Relaxed structures: Ba2FeTaO6

In Ba2FeTaO6, every Fe atom was replaced by Sc, Ru, In or La. Each began in the structure of Ba2FeTaO6, and the atoms and the lattice relaxed within its symmetry.

Ba2FeTaO6 (Fm-3m), spin-polarized, not the ground state, relaxed in HISS:
{"group": "Fm-3m", "cell": {"a": 8.069}, "sites": [["Ba", "8c", 0.25, 0.25, 0.25], ["Fe", "4a", 0, 0, 0], ["O", "24e", 0, 0, 0.2538], ["Ta", "4b", 0, 0, 0.5]]}

Ba2RuTaO6 (Fm-3m), spin-polarized, relaxed in r2SCAN+rVV10:
{"group": "Fm-3m", "cell": {"a": 8.082}, "sites": [["Ba", "8c", 0.25, 0.25, 0.25], ["O", "24e", 0, 0, 0.2539], ["Ru", "4a", 0, 0, 0], ["Ta", "4b", 0, 0, 0.5]]}

Ba2InTaO6 (Fm-3m), relaxed in r2SCAN+rVV10:
{"group": "Fm-3m", "cell": {"a": 8.278}, "sites": [["Ba", "8c", 0.25, 0.25, 0.25], ["In", "4a", 0, 0, 0], ["O", "24e", 0, 0, 0.2602], ["Ta", "4b", 0, 0, 0.5]]}

Ba2LaTaO6 (Fm-3m), unstable to distortion according to a learned potential, relaxed in r2SCAN:
{"group": "Fm-3m", "cell": {"a": 8.697}, "sites": [["Ba", "8c", 0.25, 0.25, 0.25], ["La", "4a", 0, 0, 0], ["O", "24e", 0, 0, 0.2711], ["Ta", "4b", 0, 0, 0.5]]}

Ba2LaTaO6 (Fm-3m), unstable to distortion according to a learned potential, relaxed in r2SCAN+rVV10:
{"group": "Fm-3m", "cell": {"a": 8.669}, "sites": [["Ba", "8c", 0.25, 0.25, 0.25], ["La", "4a", 0, 0, 0], ["O", "24e", 0, 0, 0.2708], ["Ta", "4b", 0, 0, 0.5]]}

Ba2LaTaO6 (Fm-3m), unstable to distortion according to a learned potential, relaxed in HSE06:
{"group": "Fm-3m", "cell": {"a": 8.681}, "sites": [["Ba", "8c", 0.25, 0.25, 0.25], ["La", "4a", 0, 0, 0], ["O", "24e", 0, 0, 0.271], ["Ta", "4b", 0, 0, 0.5]]}

Ba2ScTaO6 (Fm-3m), held on the lattice of Ba2FeTaO6, relaxed in r2SCAN:
{"group": "Fm-3m", "cell": {"a": 8.116}, "sites": [["Ba", "8c", 0.25, 0.25, 0.25], ["O", "24e", 0, 0, 0.2563], ["Sc", "4a", 0, 0, 0], ["Ta", "4b", 0, 0, 0.5]]}

Ba2ScTaO6 (Fm-3m), held on the lattice of Ba2FeTaO6, relaxed in PBEsol:
{"group": "Fm-3m", "cell": {"a": 8.073}, "sites": [["Ba", "8c", 0.25, 0.25, 0.25], ["O", "24e", 0, 0, 0.2556], ["Sc", "4a", 0, 0, 0], ["Ta", "4b", 0, 0, 0.5]]}

Ba2ScTaO6 (Fm-3m), held on the lattice of Ba2FeTaO6, relaxed in r2SCAN+rVV10:
{"group": "Fm-3m", "cell": {"a": 8.09}, "sites": [["Ba", "8c", 0.25, 0.25, 0.25], ["O", "24e", 0, 0, 0.2561], ["Sc", "4a", 0, 0, 0], ["Ta", "4b", 0, 0, 0.5]]}

Ba2ScTaO6 (Fm-3m), held on the lattice of Ba2FeTaO6, relaxed in HSE06:
{"group": "Fm-3m", "cell": {"a": 8.097}, "sites": [["Ba", "8c", 0.25, 0.25, 0.25], ["O", "24e", 0, 0, 0.2564], ["Sc", "4a", 0, 0, 0], ["Ta", "4b", 0, 0, 0.5]]}
